Relaxed structures from a DFT study of these cases:
- a 2-atom Al cluster on bare α-Al2O3(0001)
- a single Al adatom on bare α-Al2O3(0001)
- a 3-atom Al cluster on bare α-Al2O3(0001)
- a 4-atom Al cluster on bare α-Al2O3(0001)
- a 5-atom Al cluster on bare α-Al2O3(0001)
- a 6-atom Al cluster on bare α-Al2O3(0001)

They can include metastable forms and reference structures, such as a clean host or a free molecule. Learned potentials proposed many of the starting structures, and made any amorphous part.

A slab (Al60O84), relaxed in rev-vdW-DF2 with the first 35 atoms held:
144
Lattice="12.5758 0 0 -6.2879 10.891 0 0 0 25.3" pbc="T T F"
Al 0.001 0 2
Al 8.085 1.556 2
Al 3.594 3.112 2
Al -0.897 4.668 2
Al 7.187 6.224 2
Al 2.696 7.78 2
Al -1.796 9.336 2
O 11.002 0.59 2.137
O 1.299 1.069 2.137
O 3.871 1.453 2.137
O 6.511 2.146 2.137
O 9.383 2.625 2.137
O -0.621 3.009 2.137
O 2.019 3.702 2.137
O 4.892 4.181 2.137
O 7.464 4.565 2.137
O -2.472 5.258 2.137
O 0.401 5.737 2.137
O 2.972 6.121 2.137
O 5.612 6.814 2.137
O -4.091 7.293 2.137
O -1.519 7.677 2.137
O 1.121 8.369 2.137
O 3.994 8.848 2.137
O 6.565 9.233 2.137
O -3.37 9.925 2.137
O -0.498 10.404 2.137
O 2.074 10.789 2.137
Al 5.39 1.038 3.002
Al 0.899 2.593 3.002
Al 8.984 4.149 3.002
Al 4.492 5.705 3.002
Al 0.001 7.261 3.002
Al -4.49 8.817 3.002
Al 3.594 10.373 3.002
Al 2.694 0.519 3.308
Al 10.783 2.064 3.301
Al 6.28 3.632 3.307
Al 1.805 5.188 3.3
Al -2.69 6.754 3.295
Al 5.389 8.301 3.309
Al 0.897 9.85 3.303
O 4.271 0.061 4.303
O 6.782 0.547 4.297
O 9.582 0.966 4.332
O -0.224 1.621 4.303
O 2.302 2.106 4.289
O 5.112 2.485 4.296
O 7.877 3.169 4.323
O 10.384 3.676 4.288
O 0.617 4.042 4.283
O 3.396 4.731 4.29
O 5.928 5.216 4.329
O 8.685 5.604 4.306
O -1.129 6.279 4.295
O 1.401 6.789 4.292
O 4.224 7.158 4.3
O 6.973 7.854 4.3
O -3.095 8.335 4.299
O -0.288 8.713 4.298
O 2.479 9.413 4.302
O 4.991 9.907 4.302
O -4.779 10.266 4.299
Al 8.032 1.524 5.219
Al 3.605 3.104 5.193
Al -0.874 4.661 5.158
Al 7.184 6.274 5.224
Al 2.711 7.79 5.199
Al -1.805 9.338 5.205
Al -6.285 10.886 5.215
Al 8.994 4.16 5.491
Al 5.373 1.027 5.644
Al 0.901 2.56 5.638
Al 0.011 7.295 5.63
Al -4.495 8.836 5.634
Al 3.597 10.381 5.641
Al 4.521 5.694 5.66
O 2.212 3.591 6.435
O 8.373 0.136 6.539
O 11.174 0.5 6.528
O 1.111 0.943 6.494
O 3.866 1.653 6.52
O 6.684 2.024 6.519
O -0.623 3.237 6.503
O 4.709 4.06 6.524
O -2.344 5.132 6.531
O 0.212 5.633 6.454
O 2.965 6.342 6.458
O 5.841 6.683 6.513
O 8.304 7.186 6.53
O -1.527 7.882 6.476
O 1.319 8.253 6.517
O 3.819 8.754 6.512
O 6.567 9.429 6.533
O -3.2 9.811 6.533
O -0.68 10.291 6.519
O 9.244 2.676 6.648
O 7.586 4.72 6.653
Al 1.823 5.172 7.29
Al -2.678 6.786 7.442
Al 2.675 0.543 7.547
Al 5.383 8.277 7.548
Al 10.844 2.065 7.58
Al 6.209 3.617 7.634
Al 0.881 9.804 7.555
Al -0.789 4.663 7.737
Al 0.009 0.029 7.829
Al 3.538 3.114 7.811
Al 2.7 7.753 7.822
Al -1.78 9.323 7.816
Al 8.037 1.517 7.877
Al 7.157 6.214 7.909
Al 8.912 4.067 8.014
O 0.732 4.231 8.611
O 3.154 4.718 8.603
O -1.258 6.201 8.635
O 4.227 7.306 8.629
O 6.924 0.411 8.727
O 9.614 1.154 8.699
O -0.365 1.581 8.678
O 2.407 2.028 8.656
O 5.042 2.681 8.733
O 7.655 3.068 8.676
O -2.043 3.74 8.74
O 5.991 5.132 8.713
O 8.816 5.717 8.729
O 1.514 6.646 8.722
O 6.809 7.748 8.737
O -2.912 8.191 8.683
O -0.275 8.853 8.656
O 2.303 9.292 8.696
O 5.178 9.788 8.697
O -4.771 10.489 8.711
O -2.217 10.836 8.704
Al -4.474 8.835 8.894
Al 3.601 10.372 8.907
Al 5.352 1.024 8.954
Al 0.905 2.557 9.408
Al 4.474 5.735 9.408
Al -0.039 7.327 9.463
Al -2.229 5.303 10.012
Al 1.869 5.271 9.998
Al 0.46 3.83 11.714
Al -0.354 6.19 11.775

A slab (Al60O84), relaxed in PBEsol with the first 35 atoms held:
144
Lattice="12.5758 0 0 -6.2879 10.891 0 0 0 25.3" pbc="T T F"
Al 0.001 0 2
Al 8.085 1.556 2
Al 3.594 3.112 2
Al -0.897 4.668 2
Al 7.187 6.224 2
Al 2.696 7.78 2
Al -1.796 9.336 2
O 11.002 0.59 2.137
O 1.299 1.069 2.137
O 3.871 1.453 2.137
O 6.511 2.146 2.137
O 9.383 2.625 2.137
O -0.621 3.009 2.137
O 2.019 3.702 2.137
O 4.892 4.181 2.137
O 7.464 4.565 2.137
O -2.472 5.258 2.137
O 0.401 5.737 2.137
O 2.972 6.121 2.137
O 5.612 6.814 2.137
O -4.091 7.293 2.137
O -1.519 7.677 2.137
O 1.121 8.369 2.137
O 3.994 8.848 2.137
O 6.565 9.233 2.137
O -3.37 9.925 2.137
O -0.498 10.404 2.137
O 2.074 10.789 2.137
Al 5.39 1.038 3.002
Al 0.899 2.593 3.002
Al 8.984 4.149 3.002
Al 4.492 5.705 3.002
Al 0.001 7.261 3.002
Al -4.49 8.817 3.002
Al 3.594 10.373 3.002
Al 2.694 0.525 3.301
Al 10.777 2.068 3.295
Al 6.287 3.628 3.298
Al 1.807 5.182 3.298
Al -2.7 6.745 3.284
Al 5.391 8.3 3.295
Al 0.903 9.859 3.294
O 4.271 0.078 4.286
O 6.788 0.556 4.291
O 9.591 0.92 4.284
O -0.214 1.629 4.3
O 2.3 2.127 4.304
O 5.106 2.489 4.294
O 7.867 3.169 4.29
O 10.379 3.654 4.276
O 0.616 4.068 4.315
O 3.378 4.73 4.293
O 5.889 5.223 4.279
O 8.706 5.602 4.278
O -1.102 6.278 4.292
O 1.397 6.787 4.292
O 4.216 7.157 4.285
O 6.977 7.854 4.271
O -3.075 8.342 4.299
O -0.293 8.714 4.288
O 2.464 9.381 4.301
O 4.99 9.897 4.288
O -4.776 10.276 4.302
Al 7.177 6.223 5.133
Al 12.562 0.006 5.201
Al 8.084 1.542 5.198
Al 3.608 3.123 5.212
Al -0.922 4.631 5.17
Al 2.725 7.76 5.197
Al -1.798 9.379 5.188
Al 0.012 7.265 5.502
Al 5.395 1.058 5.615
Al 0.921 2.597 5.623
Al 8.961 4.108 5.617
Al -4.503 8.851 5.618
Al 3.584 10.373 5.606
Al 4.5 5.705 5.65
O -2.265 5.128 6.422
O 8.293 7.201 6.439
O 8.361 0.094 6.502
O 11.172 0.473 6.511
O 1.123 0.967 6.51
O 3.888 1.661 6.524
O 6.691 2.044 6.507
O 9.21 2.496 6.47
O -0.598 3.245 6.502
O 2.201 3.61 6.53
O 4.73 4.08 6.502
O 7.473 4.793 6.464
O 2.963 6.338 6.459
O 5.834 6.729 6.463
O -1.482 7.852 6.501
O 3.791 8.753 6.484
O 6.559 9.429 6.497
O -3.169 9.794 6.507
O -0.692 10.317 6.492
O 0.19 5.775 6.646
O 1.208 8.219 6.564
Al -2.724 6.7 7.199
Al 2.693 0.51 7.536
Al 10.765 2.081 7.524
Al 6.318 3.663 7.537
Al 5.391 8.275 7.489
Al 0.888 9.877 7.543
Al 1.876 5.194 7.594
Al 7.214 6.222 7.691
Al 8.094 1.587 7.793
Al 3.629 3.147 7.82
Al -0.923 4.637 7.819
Al 2.741 7.754 7.814
Al -1.822 9.349 7.808
Al -6.265 10.862 7.798
Al 0.073 7.254 8.139
O 8.822 5.768 8.538
O 7.721 3.12 8.633
O 10.509 3.572 8.645
O 4.266 7.314 8.566
O -0.301 8.881 8.607
O 2.301 9.299 8.643
O 6.972 0.459 8.669
O 9.609 1.141 8.671
O -0.396 1.517 8.653
O 2.496 2.007 8.673
O 5.146 2.727 8.688
O 0.616 4.261 8.678
O 3.264 4.665 8.696
O 6.121 5.191 8.68
O -1.334 6.264 8.667
O 1.603 6.67 8.668
O -2.981 8.188 8.677
O 5.193 9.745 8.67
O -4.75 10.425 8.652
O -2.2 10.855 8.695
Al 5.391 1.054 8.79
Al 0.909 2.592 8.801
O 6.853 7.684 8.782
Al 3.61 10.363 8.771
Al 8.979 4.079 9.338
Al 4.487 5.745 9.326
Al -4.518 8.888 9.418
Al -2.719 6.744 9.802
Al 6.528 6.563 10.438
Al 8.732 5.379 11.683
Al -4.043 7.818 11.859

A slab (Al60O84), relaxed in rev-vdW-DF2 with the first 35 atoms held:
144
Lattice="12.5758 0 0 -6.2879 10.891 0 0 0 25.3" pbc="T T F"
Al 0.001 0 2
Al 8.085 1.556 2
Al 3.594 3.112 2
Al -0.897 4.668 2
Al 7.187 6.224 2
Al 2.696 7.78 2
Al -1.796 9.336 2
O 11.002 0.59 2.137
O 1.299 1.069 2.137
O 3.871 1.453 2.137
O 6.511 2.146 2.137
O 9.383 2.625 2.137
O -0.621 3.009 2.137
O 2.019 3.702 2.137
O 4.892 4.181 2.137
O 7.464 4.565 2.137
O -2.472 5.258 2.137
O 0.401 5.737 2.137
O 2.972 6.121 2.137
O 5.612 6.814 2.137
O -4.091 7.293 2.137
O -1.519 7.677 2.137
O 1.121 8.369 2.137
O 3.994 8.848 2.137
O 6.565 9.233 2.137
O -3.37 9.925 2.137
O -0.498 10.404 2.137
O 2.074 10.789 2.137
Al 5.39 1.038 3.002
Al 0.899 2.593 3.002
Al 8.984 4.149 3.002
Al 4.492 5.705 3.002
Al 0.001 7.261 3.002
Al -4.49 8.817 3.002
Al 3.594 10.373 3.002
Al 2.694 0.525 3.309
Al 10.777 2.067 3.302
Al 6.287 3.628 3.306
Al 1.807 5.182 3.306
Al -2.7 6.745 3.291
Al 5.391 8.3 3.303
Al 0.903 9.859 3.303
O 4.269 0.076 4.296
O 6.788 0.555 4.299
O 9.591 0.922 4.295
O -0.215 1.63 4.307
O 2.3 2.126 4.311
O 5.104 2.49 4.303
O 7.867 3.17 4.3
O 10.379 3.654 4.285
O 0.616 4.07 4.325
O 3.379 4.73 4.302
O 5.892 5.223 4.289
O 8.705 5.604 4.289
O -1.103 6.277 4.304
O 1.399 6.786 4.304
O 4.218 7.157 4.293
O 6.976 7.853 4.282
O -3.074 8.341 4.309
O -0.292 8.714 4.299
O 2.463 9.381 4.311
O 4.992 9.897 4.298
O -4.777 10.276 4.312
Al 7.177 6.224 5.148
Al 12.561 0.01 5.213
Al 8.082 1.542 5.21
Al 3.606 3.122 5.223
Al -0.922 4.63 5.182
Al 2.727 7.761 5.208
Al -1.797 9.378 5.2
Al 0.014 7.264 5.524
Al 5.394 1.058 5.636
Al 0.921 2.597 5.641
Al 8.961 4.106 5.632
Al -4.505 8.853 5.633
Al 3.585 10.375 5.627
Al 4.501 5.702 5.665
O -2.266 5.13 6.441
O 8.356 0.096 6.518
O 11.176 0.478 6.527
O 1.124 0.966 6.524
O 3.882 1.662 6.54
O 6.692 2.047 6.523
O 9.213 2.497 6.49
O -0.599 3.245 6.518
O 2.203 3.612 6.543
O 4.735 4.08 6.523
O 7.476 4.793 6.489
O 2.965 6.335 6.477
O 5.833 6.729 6.485
O 8.292 7.204 6.462
O -1.487 7.85 6.519
O 3.793 8.752 6.499
O 6.557 9.426 6.519
O -3.172 9.796 6.528
O -0.692 10.313 6.508
O 1.213 8.223 6.585
O 0.197 5.771 6.67
Al -2.727 6.699 7.217
Al 10.767 2.08 7.542
Al 5.389 8.276 7.509
Al 2.691 0.513 7.553
Al 6.319 3.662 7.561
Al 1.878 5.188 7.608
Al 0.889 9.88 7.558
Al 7.213 6.223 7.722
Al 8.093 1.587 7.815
Al 3.629 3.142 7.84
Al -0.92 4.631 7.84
Al 2.746 7.757 7.833
Al -1.824 9.351 7.829
Al -6.266 10.865 7.82
Al 0.078 7.251 8.199
O 8.824 5.771 8.577
O 4.268 7.313 8.592
O -0.301 8.882 8.636
O 6.97 0.461 8.699
O 9.608 1.135 8.698
O -0.391 1.518 8.685
O 2.49 2.01 8.702
O 5.145 2.719 8.719
O 7.723 3.119 8.662
O 10.51 3.57 8.67
O 0.616 4.254 8.71
O 3.265 4.66 8.718
O 6.117 5.194 8.713
O -1.327 6.258 8.699
O 1.614 6.668 8.697
O -2.979 8.191 8.712
O 2.307 9.301 8.672
O 5.189 9.75 8.701
O -4.751 10.427 8.677
O -2.196 10.858 8.723
O 6.858 7.684 8.822
Al 5.393 1.051 8.898
Al 0.908 2.591 8.904
Al 3.609 10.363 8.878
Al 8.982 4.074 9.375
Al 4.476 5.744 9.364
Al -4.515 8.897 9.455
Al -2.705 6.747 9.838
Al 6.515 6.565 10.48
Al 8.736 5.378 11.733
Al -4.025 7.833 11.911

A slab (Al61O84, net moment 1 μB), relaxed in r2SCAN+rVV10 with the first 35 atoms held:
145
Lattice="12.5758 0 0 -6.2879 10.891 0 0 0 25.3" pbc="T T F"
Al 0.001 0 2
Al 8.085 1.556 2
Al 3.594 3.112 2
Al -0.897 4.668 2
Al 7.187 6.224 2
Al 2.696 7.78 2
Al -1.796 9.336 2
O 11.002 0.59 2.137
O 1.299 1.069 2.137
O 3.871 1.453 2.137
O 6.511 2.146 2.137
O 9.383 2.625 2.137
O -0.621 3.009 2.137
O 2.019 3.702 2.137
O 4.892 4.181 2.137
O 7.464 4.565 2.137
O -2.472 5.258 2.137
O 0.401 5.737 2.137
O 2.972 6.121 2.137
O 5.612 6.814 2.137
O -4.091 7.293 2.137
O -1.519 7.677 2.137
O 1.121 8.369 2.137
O 3.994 8.848 2.137
O 6.565 9.233 2.137
O -3.37 9.925 2.137
O -0.498 10.404 2.137
O 2.074 10.789 2.137
Al 5.39 1.038 3.002
Al 0.899 2.593 3.002
Al 8.984 4.149 3.002
Al 4.492 5.705 3.002
Al 0.001 7.261 3.002
Al -4.49 8.817 3.002
Al 3.594 10.373 3.002
Al 2.691 0.523 3.273
Al 10.779 2.079 3.283
Al 6.292 3.634 3.286
Al 1.797 5.188 3.288
Al -2.694 6.733 3.28
Al 5.388 8.295 3.278
Al 0.907 9.853 3.284
O 4.293 0.051 4.288
O 6.787 0.564 4.291
O 9.597 0.934 4.277
O -0.215 1.63 4.259
O 2.317 2.121 4.288
O 5.094 2.483 4.278
O 7.857 3.162 4.293
O 10.378 3.68 4.276
O 0.617 4.053 4.289
O 3.37 4.741 4.284
O 5.889 5.223 4.278
O 8.694 5.595 4.275
O -1.107 6.297 4.288
O 1.399 6.795 4.291
O 4.204 7.154 4.282
O 6.976 7.836 4.277
O -3.094 8.321 4.272
O -0.281 8.739 4.304
O 2.478 9.398 4.278
O 4.995 9.891 4.265
O -4.769 10.264 4.264
Al 12.567 0.012 5.124
Al 8.104 1.549 5.198
Al 3.592 3.145 5.186
Al -0.906 4.676 5.189
Al 7.19 6.204 5.169
Al 2.697 7.781 5.181
Al -1.817 9.298 5.154
Al 5.405 1.05 5.508
Al 0.887 2.63 5.613
Al 8.981 4.148 5.599
Al 4.481 5.695 5.622
Al 0.027 7.264 5.614
Al -4.487 8.782 5.587
Al 3.583 10.391 5.608
O 11.207 0.464 6.444
O 1.112 0.958 6.386
O 5.806 6.721 6.445
O 3.815 8.74 6.435
O 6.587 9.45 6.431
O -3.155 9.806 6.407
O 8.361 0.116 6.456
O 3.905 1.618 6.496
O 6.619 2.006 6.539
O 9.189 2.526 6.474
O -0.633 3.235 6.45
O 2.221 3.567 6.508
O 4.695 4.064 6.454
O 7.46 4.774 6.475
O -2.301 5.159 6.482
O 0.239 5.646 6.503
O 2.994 6.351 6.512
O 8.284 7.186 6.482
O -1.487 7.924 6.469
O 1.309 8.281 6.512
O -0.705 10.459 6.665
Al 2.651 0.487 7.178
Al 5.396 8.317 7.228
Al 10.81 2.059 7.481
Al 6.258 3.659 7.517
Al 1.824 5.177 7.55
Al -2.7 6.739 7.484
Al 0.993 9.863 7.576
Al 0.005 0.004 7.706
Al 8.138 1.55 7.802
Al 3.569 3.139 7.812
Al -0.859 4.644 7.776
Al 7.172 6.228 7.761
Al 2.735 7.793 7.786
Al -1.8 9.309 7.788
Al 5.447 1.003 8.19
O -0.334 1.527 8.538
O -4.673 10.419 8.489
O 7.007 0.452 8.649
O 9.66 1.105 8.581
O 5.093 2.644 8.585
O 7.697 3.098 8.614
O -2.009 3.557 8.629
O 0.648 4.198 8.639
O 6.021 5.148 8.591
O 8.69 5.818 8.639
O -1.279 6.193 8.618
O -2.937 8.221 8.568
O -0.265 8.915 8.648
O 2.409 9.329 8.647
O 5.168 9.723 8.581
O 4.039 0.017 8.708
O 2.407 1.944 8.668
O 3.24 4.665 8.665
O 1.612 6.692 8.669
O 4.32 7.379 8.661
O 6.785 7.807 8.684
Al 8.995 4.159 8.811
Al 0.022 7.255 8.824
Al 0.798 2.606 9.327
Al 4.516 5.671 9.269
Al -4.393 8.756 9.309
Al 3.603 10.438 9.278
Al 2.57 0.481 9.796
Al 5.44 8.296 9.912
Al 5.299 10.581 11.268
Al -4.787 9.733 11.63
Al 0.924 1.372 11.7

A slab (Al61O84, net moment 1 μB), relaxed in r2SCAN+rVV10 with the first 35 atoms held:
145
Lattice="12.5758 0 0 -6.2879 10.891 0 0 0 25.3" pbc="T T F"
Al 0.001 0 2
Al 8.085 1.556 2
Al 3.594 3.112 2
Al -0.897 4.668 2
Al 7.187 6.224 2
Al 2.696 7.78 2
Al -1.796 9.336 2
O 11.002 0.59 2.137
O 1.299 1.069 2.137
O 3.871 1.453 2.137
O 6.511 2.146 2.137
O 9.383 2.625 2.137
O -0.621 3.009 2.137
O 2.019 3.702 2.137
O 4.892 4.181 2.137
O 7.464 4.565 2.137
O -2.472 5.258 2.137
O 0.401 5.737 2.137
O 2.972 6.121 2.137
O 5.612 6.814 2.137
O -4.091 7.293 2.137
O -1.519 7.677 2.137
O 1.121 8.369 2.137
O 3.994 8.848 2.137
O 6.565 9.233 2.137
O -3.37 9.925 2.137
O -0.498 10.404 2.137
O 2.074 10.789 2.137
Al 5.39 1.038 3.002
Al 0.899 2.593 3.002
Al 8.984 4.149 3.002
Al 4.492 5.705 3.002
Al 0.001 7.261 3.002
Al -4.49 8.817 3.002
Al 3.594 10.373 3.002
Al 2.696 0.525 3.288
Al 10.778 2.071 3.28
Al 6.283 3.628 3.282
Al 1.802 5.188 3.286
Al -2.692 6.738 3.272
Al 5.382 8.302 3.287
Al 0.908 9.851 3.284
O 4.253 0.041 4.314
O 6.773 0.546 4.284
O 9.589 0.928 4.278
O -0.211 1.622 4.278
O 2.301 2.113 4.287
O 5.091 2.477 4.285
O 7.856 3.174 4.278
O 10.376 3.671 4.26
O 0.619 4.046 4.266
O 3.381 4.73 4.278
O 5.886 5.221 4.272
O 8.684 5.613 4.281
O -1.119 6.295 4.266
O 1.407 6.786 4.286
O 4.208 7.155 4.275
O 6.975 7.844 4.277
O -3.089 8.36 4.295
O -0.268 8.711 4.273
O 2.489 9.401 4.279
O 5.012 9.899 4.295
O -4.771 10.272 4.3
Al -0.889 4.671 5.12
Al 0.004 0.024 5.198
Al 8.064 1.534 5.168
Al 3.591 3.119 5.186
Al 7.15 6.212 5.165
Al 2.712 7.786 5.194
Al -1.74 9.317 5.165
Al -4.515 8.829 5.518
Al 5.368 1.032 5.613
Al 0.924 2.604 5.616
Al 8.944 4.138 5.578
Al 4.477 5.708 5.599
Al 0.054 7.263 5.617
Al 3.584 10.356 5.623
O 9.177 2.508 6.414
O -0.633 3.229 6.421
O -2.295 5.122 6.404
O 0.195 5.624 6.446
O -1.52 7.91 6.423
O 8.373 0.122 6.5
O 11.192 0.504 6.46
O 1.082 0.991 6.506
O 3.855 1.646 6.499
O 6.673 2.028 6.471
O 2.205 3.615 6.467
O 4.712 4.086 6.484
O 7.471 4.806 6.473
O 2.977 6.332 6.483
O 5.789 6.703 6.465
O 8.315 7.229 6.463
O 1.322 8.285 6.468
O 3.821 8.736 6.463
O 6.613 9.432 6.52
O -0.723 10.288 6.5
O -3.333 9.708 6.698
Al 10.75 2.103 7.228
Al -2.656 6.712 7.177
Al 6.294 3.629 7.479
Al 1.775 5.212 7.487
Al 5.362 8.331 7.516
Al 0.932 9.826 7.544
Al 2.657 0.576 7.574
Al -0.907 4.655 7.693
Al -0.036 0.077 7.829
Al 8.091 1.556 7.759
Al 3.571 3.13 7.767
Al 7.169 6.232 7.751
Al 2.682 7.805 7.791
Al -1.734 9.305 7.83
Al -4.472 8.912 8.23
O 10.463 3.53 8.534
O -1.328 6.258 8.497
O 6.967 0.455 8.641
O 2.451 2.048 8.642
O 5.106 2.701 8.624
O 7.7 3.098 8.563
O 0.57 4.24 8.596
O 3.181 4.654 8.636
O 6.078 5.13 8.645
O 8.77 5.808 8.596
O 1.533 6.688 8.599
O 4.219 7.365 8.642
O 6.84 7.787 8.554
O -0.24 8.825 8.638
O 2.352 9.353 8.642
O 5.111 9.839 8.586
O 9.682 1.192 8.67
O -0.419 1.648 8.728
O -2.935 8.141 8.715
O -4.809 10.534 8.67
O -2.183 10.842 8.663
Al 5.389 1.047 8.826
Al 4.49 5.708 8.819
Al 0.996 2.662 9.315
Al 8.867 4.136 9.279
Al 0.051 7.222 9.317
Al 3.611 10.37 9.273
Al -2.616 6.619 9.803
Al 10.803 2.219 9.913
Al 0.142 4.282 11.008
Al -2.474 4.41 11.478
Al -0.936 6.471 11.775

A slab (Al61O84, net moment 1 μB), relaxed in r2SCAN+rVV10 with the first 35 atoms held:
145
Lattice="12.5758 0 0 -6.2879 10.891 0 0 0 25.3" pbc="T T F"
Al 0.001 0 2
Al 8.085 1.556 2
Al 3.594 3.112 2
Al -0.897 4.668 2
Al 7.187 6.224 2
Al 2.696 7.78 2
Al -1.796 9.336 2
O 11.002 0.59 2.137
O 1.299 1.069 2.137
O 3.871 1.453 2.137
O 6.511 2.146 2.137
O 9.383 2.625 2.137
O -0.621 3.009 2.137
O 2.019 3.702 2.137
O 4.892 4.181 2.137
O 7.464 4.565 2.137
O -2.472 5.258 2.137
O 0.401 5.737 2.137
O 2.972 6.121 2.137
O 5.612 6.814 2.137
O -4.091 7.293 2.137
O -1.519 7.677 2.137
O 1.121 8.369 2.137
O 3.994 8.848 2.137
O 6.565 9.233 2.137
O -3.37 9.925 2.137
O -0.498 10.404 2.137
O 2.074 10.789 2.137
Al 5.39 1.038 3.002
Al 0.899 2.593 3.002
Al 8.984 4.149 3.002
Al 4.492 5.705 3.002
Al 0.001 7.261 3.002
Al -4.49 8.817 3.002
Al 3.594 10.373 3.002
Al 2.692 0.515 3.277
Al 10.788 2.074 3.287
Al 6.285 3.635 3.275
Al 1.796 5.19 3.285
Al -2.691 6.745 3.286
Al 5.39 8.302 3.288
Al 0.899 9.846 3.279
O 4.282 0.056 4.272
O 6.788 0.545 4.273
O 9.597 0.962 4.307
O -0.219 1.622 4.278
O 2.301 2.115 4.266
O 5.114 2.49 4.264
O 7.884 3.164 4.292
O 10.38 3.674 4.295
O 0.614 4.047 4.282
O 3.381 4.742 4.264
O 5.907 5.23 4.292
O 8.687 5.593 4.279
O -1.122 6.271 4.295
O 1.399 6.789 4.281
O 4.21 7.163 4.29
O 6.962 7.85 4.283
O -3.093 8.33 4.272
O -0.286 8.705 4.273
O 2.482 9.412 4.284
O 4.991 9.91 4.288
O -4.78 10.265 4.276
Al 3.588 3.123 5.122
Al 0.002 0.003 5.181
Al 8.062 1.525 5.162
Al -0.883 4.658 5.207
Al 7.185 6.253 5.187
Al 2.691 7.792 5.183
Al -1.793 9.312 5.16
Al 8.997 4.163 5.516
Al 5.397 1 5.584
Al 0.889 2.613 5.613
Al 4.484 5.74 5.614
Al 0 7.254 5.601
Al -4.503 8.801 5.617
Al 3.616 10.386 5.613
O 1.118 0.956 6.424
O 3.893 1.673 6.413
O 6.717 2.025 6.416
O 4.703 4.075 6.418
O 8.288 7.171 6.449
O -3.178 9.821 6.422
O 8.386 0.148 6.475
O 11.187 0.508 6.513
O -0.617 3.23 6.467
O 2.23 3.588 6.452
O 7.492 4.731 6.505
O -2.357 5.117 6.537
O 0.213 5.632 6.485
O 2.967 6.333 6.468
O 5.814 6.678 6.506
O -1.519 7.879 6.469
O 1.294 8.268 6.481
O 3.825 8.764 6.482
O 6.587 9.467 6.503
O -0.695 10.292 6.472
O 9.168 2.681 6.673
Al 2.703 0.523 7.206
Al 6.252 3.593 7.208
Al 1.819 5.167 7.484
Al -2.72 6.763 7.517
Al 5.428 8.313 7.524
Al 0.885 9.857 7.484
Al 10.876 2.083 7.588
Al 3.596 3.094 7.694
Al -1.818 9.324 7.745
Al 0.051 0.026 7.796
Al 8.07 1.531 7.801
Al -0.837 4.649 7.822
Al 7.17 6.259 7.81
Al 2.723 7.774 7.757
Al 9.027 4.108 8.208
O 2.456 1.929 8.527
O 5.192 2.635 8.508
O 4.071 0.018 8.614
O 6.93 0.445 8.586
O -0.276 1.565 8.649
O 0.693 4.203 8.611
O 3.267 4.599 8.622
O 8.689 5.755 8.586
O -1.277 6.205 8.619
O 1.592 6.668 8.627
O 4.243 7.367 8.598
O -2.966 8.252 8.577
O -0.296 8.927 8.634
O 2.308 9.315 8.612
O 9.608 1.14 8.656
O 7.6 3.136 8.706
O -1.984 3.564 8.656
O 6.001 5.08 8.71
O 6.831 7.784 8.653
O 5.205 9.816 8.659
O -4.662 10.484 8.665
Al 0.017 7.27 8.818
Al 3.615 10.371 8.826
Al 5.449 0.945 9.303
Al 0.946 2.639 9.327
Al 4.429 5.817 9.3
Al -4.462 8.777 9.293
Al 6.099 3.599 9.849
Al 2.754 0.586 9.857
Al 3.311 4.274 10.856
Al 4.624 1.986 11.463
Al 2.096 2.224 11.796
